Relaxed structures: Os on AlSb(110)

The contact is strained to fit the semiconductor's face, in one or more orientations, and the learned potential PET-MAD chose the terminations. DFT then relaxed each cell, with the semiconductor's middle held.

A periodic cell with two interfaces (Al56Os127Sb52), relaxed in r2SCAN:
235
Lattice="4.3701 6.1803 0 -13.1104 6.1803 0 -3.6253 2.7582 45.7553" pbc="T T T"
Sb -2.185 1.545 1.093
Al -8.74 6.18 1.093
Al -4.37 6.18 1.093
Al 0 6.18 1.093
Sb -10.925 7.725 1.093
Sb -6.555 7.725 1.093
Sb -2.185 7.725 1.093
Al -8.74 12.361 1.093
Al -2.185 3.09 3.278
Sb -8.74 4.635 3.278
Sb -4.37 4.635 3.278
Sb 0 4.635 3.278
Al -10.925 9.27 3.278
Al -6.555 9.27 3.278
Al -2.185 9.27 3.278
Sb -8.74 10.816 3.278
Sb -2.185 1.545 5.463
Al -8.74 6.18 5.463
Al -4.37 6.18 5.463
Al 0 6.18 5.463
Sb -10.925 7.725 5.463
Sb -6.555 7.725 5.463
Sb -2.185 7.725 5.463
Al -8.74 12.361 5.463
Al -2.191 3.1 7.639
Sb 0.026 4.598 7.616
Al -6.574 9.274 7.641
Al -2.223 9.296 7.618
Sb -4.386 4.627 7.658
Sb -8.77 4.652 7.662
Al -10.885 9.255 7.668
Sb -8.737 10.852 7.666
Al -0.015 6.183 9.74
Sb -2.194 7.657 9.717
Sb -2.222 1.576 9.831
Al -4.392 6.162 9.847
Sb -6.578 7.684 9.804
Al -8.718 12.469 9.808
Al -8.759 6.178 9.86
Sb -10.897 7.781 9.905
Sb -8.633 4.455 11.922
Sb -0.067 4.724 11.936
Al -2.123 9.05 11.943
Al -6.585 9.35 11.861
Sb -8.739 10.913 11.927
Al -2.2 3.109 12.031
Sb -4.486 4.678 12.139
Al -10.946 9.4 12.052
Sb -2.046 1.593 14.33
Sb -10.549 6.716 14.362
Sb -2.074 7.755 14.368
Sb -6.654 8.491 14.417
Al 0.062 5.432 14.537
Al -8.855 11.602 14.533
Al -8.559 4.602 14.584
Al -2.973 4.667 14.634
Al -5.739 5.414 14.589
Al -11.099 9.58 14.595
Os 0.351 3.897 16.533
Os -7.025 4.331 16.547
Os -1.584 5.884 16.452
Os 1.162 6.671 16.538
Os -5.434 9.689 16.529
Os -2.405 3.104 16.564
Os -4.351 5.073 16.619
Os -9.011 6.221 16.591
Os -6.207 7.012 16.584
Os -13.61 7.385 16.557
Os -3.507 7.802 16.593
Os -10.861 8.132 16.627
Os -0.805 8.544 16.581
Os -8.133 8.965 16.568
Os -10.047 10.843 16.569
Os -7.309 11.674 16.577
Os -0.832 2.785 18.636
Os -2.736 4.716 18.647
Os -0.028 5.481 18.609
Os -7.397 5.864 18.65
Os -1.937 7.413 18.634
Os 0.778 8.188 18.649
Os -3.852 9.35 18.642
Os -10.409 12.434 18.642
Os -5.491 3.917 18.668
Os -4.656 6.653 18.669
Os -12.059 7.021 18.665
Os -9.283 7.813 18.665
Os -6.596 8.575 18.665
Os -11.232 9.742 18.671
Os -8.494 10.498 18.662
Os -5.767 11.262 18.651
Os -2.396 3.162 20.76
Os -7.043 4.32 20.775
Os -4.311 5.083 20.775
Os -1.577 5.868 20.767
Os -8.96 6.245 20.784
Os 1.145 6.632 20.77
Os -6.229 7.022 20.778
Os -13.605 7.41 20.772
Os -3.478 7.803 20.78
Os -10.864 8.185 20.775
Os -0.769 8.559 20.774
Os -8.131 8.959 20.789
Os -5.403 9.722 20.772
Os -12.788 10.118 20.774
Os -10.049 10.889 20.776
Os -7.315 11.659 20.784
Os -0.845 2.787 22.916
Os -5.49 3.937 22.923
Os -2.757 4.714 22.919
Os -0.024 5.492 22.915
Os -7.404 5.871 22.925
Os -4.667 6.642 22.915
Os -12.05 7.035 22.927
Os -1.939 7.414 22.922
Os -9.315 7.805 22.929
Os 0.792 8.194 22.938
Os -6.583 8.575 22.93
Os -3.853 9.348 22.928
Os -11.231 9.736 22.921
Os -8.496 10.509 22.922
Os -5.771 11.275 22.929
Os -10.41 12.445 22.92
Os -0.77 8.559 25.05
Os -8.137 8.954 25.047
Os -10.051 10.885 25.047
Os -2.398 3.162 25.051
Os -7.046 4.314 25.051
Os -4.315 5.088 25.059
Os -1.586 5.857 25.059
Os -8.963 6.24 25.053
Os 1.149 6.635 25.053
Os -6.225 7.016 25.051
Os -13.603 7.408 25.065
Os -3.497 7.785 25.051
Os -10.871 8.181 25.057
Os -5.41 9.717 25.054
Os -12.781 10.111 25.053
Os -7.323 11.653 25.064
Os -5.497 3.934 27.192
Os -2.766 4.724 27.195
Os -0.029 5.488 27.189
Os -7.4 5.866 27.195
Os -4.681 6.635 27.206
Os -12.06 7.029 27.214
Os -1.956 7.398 27.192
Os -9.311 7.806 27.202
Os 0.791 8.186 27.209
Os -6.603 8.562 27.198
Os -13.95 8.956 27.193
Os -3.852 9.338 27.2
Os -11.222 9.745 27.208
Os -8.517 10.495 27.201
Os -5.773 11.268 27.197
Os -10.408 12.437 27.2
Os -2.387 3.173 29.282
Os -7.06 4.299 29.317
Os -4.316 5.057 29.332
Os -1.579 5.868 29.347
Os -8.954 6.239 29.3
Os -6.238 7.023 29.339
Os -3.511 7.781 29.328
Os -10.875 8.186 29.314
Os -0.784 8.522 29.286
Os -8.141 8.959 29.336
Os -5.415 9.701 29.296
Os -12.766 10.127 29.322
Os -7.346 11.64 29.312
Os -11.972 12.825 29.324
Os -13.633 7.412 29.351
Os -10.053 10.899 29.356
Os -5.503 3.896 31.384
Os -2.739 4.738 31.399
Os -7.373 5.854 31.388
Os -4.686 6.585 31.436
Os -12.021 7.025 31.389
Os -1.99 7.4 31.439
Os -9.305 7.762 31.393
Al 0.897 8.271 31.395
Os -6.592 8.594 31.428
Os -13.873 9.036 31.425
Os -3.868 9.36 31.417
Os -11.223 9.754 31.393
Os -8.5 10.515 31.434
Os -5.768 11.273 31.352
Os -0.078 5.442 31.464
Os -10.401 12.446 31.507
Al -10.463 6.634 33.363
Al -0.534 7.104 33.412
Al -13.351 7.521 33.41
Al -3.484 7.726 33.401
Sb -5.848 5.317 33.53
Al -8.141 8.565 33.46
Sb -1.393 4.311 33.643
Sb -5.444 9.897 33.634
Sb -10.175 10.749 33.64
Sb 0.646 7.394 35.839
Al -10.241 6.011 35.851
Sb -3.557 7.337 36.04
Sb -12.568 7.402 36.008
Sb -8.052 7.581 35.997
Al -10.309 11.998 36.039
Al -1.434 5.732 36.071
Al -5.876 6.064 36.095
Sb -5.832 10.578 38.039
Al -3.744 2.727 38.077
Sb -5.871 4.322 38.109
Al -3.677 8.992 38.134
Al -12.469 8.936 38.151
Al -8.004 9.038 38.176
Sb -14.649 10.398 38.202
Sb -10.276 10.437 38.171
Al -10.18 5.848 40.293
Al -5.81 5.848 40.293
Al -1.44 5.848 40.293
Sb -12.365 7.393 40.293
Sb -7.995 7.393 40.293
Sb -3.625 7.393 40.293
Al -10.18 12.029 40.293
Sb -12.365 13.574 40.293
Al -3.625 2.758 42.478
Sb -5.81 4.303 42.478
Al -12.365 8.939 42.478
Al -7.995 8.939 42.478
Al -3.625 8.939 42.478
Sb -14.551 10.484 42.478
Sb -10.18 10.484 42.478
Sb -5.81 10.484 42.478
Al -10.18 5.848 44.663
Al -5.81 5.848 44.663
Al -1.44 5.848 44.663
Sb -12.365 7.393 44.663
Sb -7.995 7.393 44.663
Sb -3.625 7.393 44.663
Al -10.18 12.029 44.663
Sb -12.365 13.574 44.663

A periodic cell with two interfaces (Al28Os53Sb24), relaxed in r2SCAN:
105
Lattice="0 6.1803 0 -8.7402 0 0 -2.1768 2.1343 40.9257" pbc="T T T"
Sb -6.555 1.545 1.093
Sb -2.185 1.545 1.093
Al -8.74 6.18 1.093
Al -4.37 6.18 1.093
Al -6.555 3.09 3.278
Al -2.185 3.09 3.278
Sb -8.74 4.635 3.278
Sb -4.37 4.635 3.278
Sb -6.555 1.545 5.463
Sb -2.185 1.545 5.463
Al -8.74 6.18 5.463
Al -4.37 6.18 5.463
Al -2.224 3.173 7.575
Sb -4.432 4.596 7.572
Al -6.624 3.09 7.668
Sb -8.786 4.679 7.694
Al -4.297 6.25 9.605
Sb -6.602 1.407 9.749
Sb -2.265 1.735 9.781
Al -8.936 6.195 9.927
Sb -3.582 4.943 11.987
Al -6.199 1.807 12.329
Sb -7.109 4.652 12.27
Al -3.048 1.821 12.425
Al -0.693 6.12 12.456
Al -9.485 2.09 14.101
Os -5.119 5.139 14.147
Os -7.375 6.698 14.097
Os -2.93 3.577 14.156
Os -2.58 6.164 14.246
Os -4.743 1.55 14.364
Os -6.872 3.106 14.462
Os -9.08 4.628 14.468
Os -4.827 3.482 16.097
Os -6.998 5.051 16.149
Os -9.179 6.599 16.137
Os -2.687 1.909 16.164
Os -2.135 4.54 16.426
Os -6.555 1.431 16.465
Os -8.697 3.012 16.502
Os -4.348 6.073 16.459
Os -4.474 1.818 18.231
Os -2.311 6.441 18.229
Os -6.658 3.362 18.261
Os -8.847 4.924 18.253
Os -1.888 2.856 18.537
Os -8.444 1.3 18.556
Os -4.086 4.391 18.553
Os -6.265 5.931 18.557
Os -6.34 1.696 20.322
Os -8.541 3.232 20.305
Os -1.984 4.781 20.31
Os -4.157 6.332 20.321
Os -1.558 1.169 20.611
Os -3.72 2.728 20.64
Os -5.886 4.288 20.645
Os -8.104 5.813 20.633
Os -8.214 1.569 22.399
Os -1.644 3.123 22.39
Os -3.825 4.665 22.435
Os -6.055 6.181 22.403
Os -5.583 2.612 22.725
Os -7.797 4.124 22.699
Os -1.228 5.692 22.698
Os -3.41 7.248 22.737
Os -7.916 6.017 24.446
Os -1.301 1.453 24.451
Os -3.493 2.981 24.504
Os -5.697 4.541 24.529
Os -5.226 7.117 24.693
Os -7.453 2.467 24.788
Os -9.651 4.024 24.808
Os -3.123 5.543 24.908
Os -7.53 4.411 26.476
Os -5.363 2.831 26.604
Os -9.735 5.992 26.563
Al -3.145 7.545 26.564
Os -9.256 2.336 26.804
Al -7.16 7.013 26.788
Os -2.706 3.937 26.907
Os -4.976 5.515 26.895
Sb -9.197 4.262 28.597
Al -5.296 7.321 28.59
Al -10.09 7.259 28.702
Sb -4.408 3.897 28.92
Sb -6.603 6.824 30.976
Al -8.791 5.218 31.114
Sb -2.251 6.759 31.143
Al -4.483 5.236 31.243
Al -6.546 2.08 33.242
Al -2.16 2.164 33.296
Sb -4.377 3.633 33.331
Sb -8.7 3.661 33.269
Al -8.732 5.224 35.463
Al -4.362 5.224 35.463
Sb -6.547 6.769 35.463
Sb -2.177 6.769 35.463
Al -6.547 2.134 37.648
Al -2.177 2.134 37.648
Sb -8.732 3.679 37.648
Sb -4.362 3.679 37.648
Al -8.732 5.224 39.833
Al -4.362 5.224 39.833
Sb -6.547 6.769 39.833
Sb -2.177 6.769 39.833
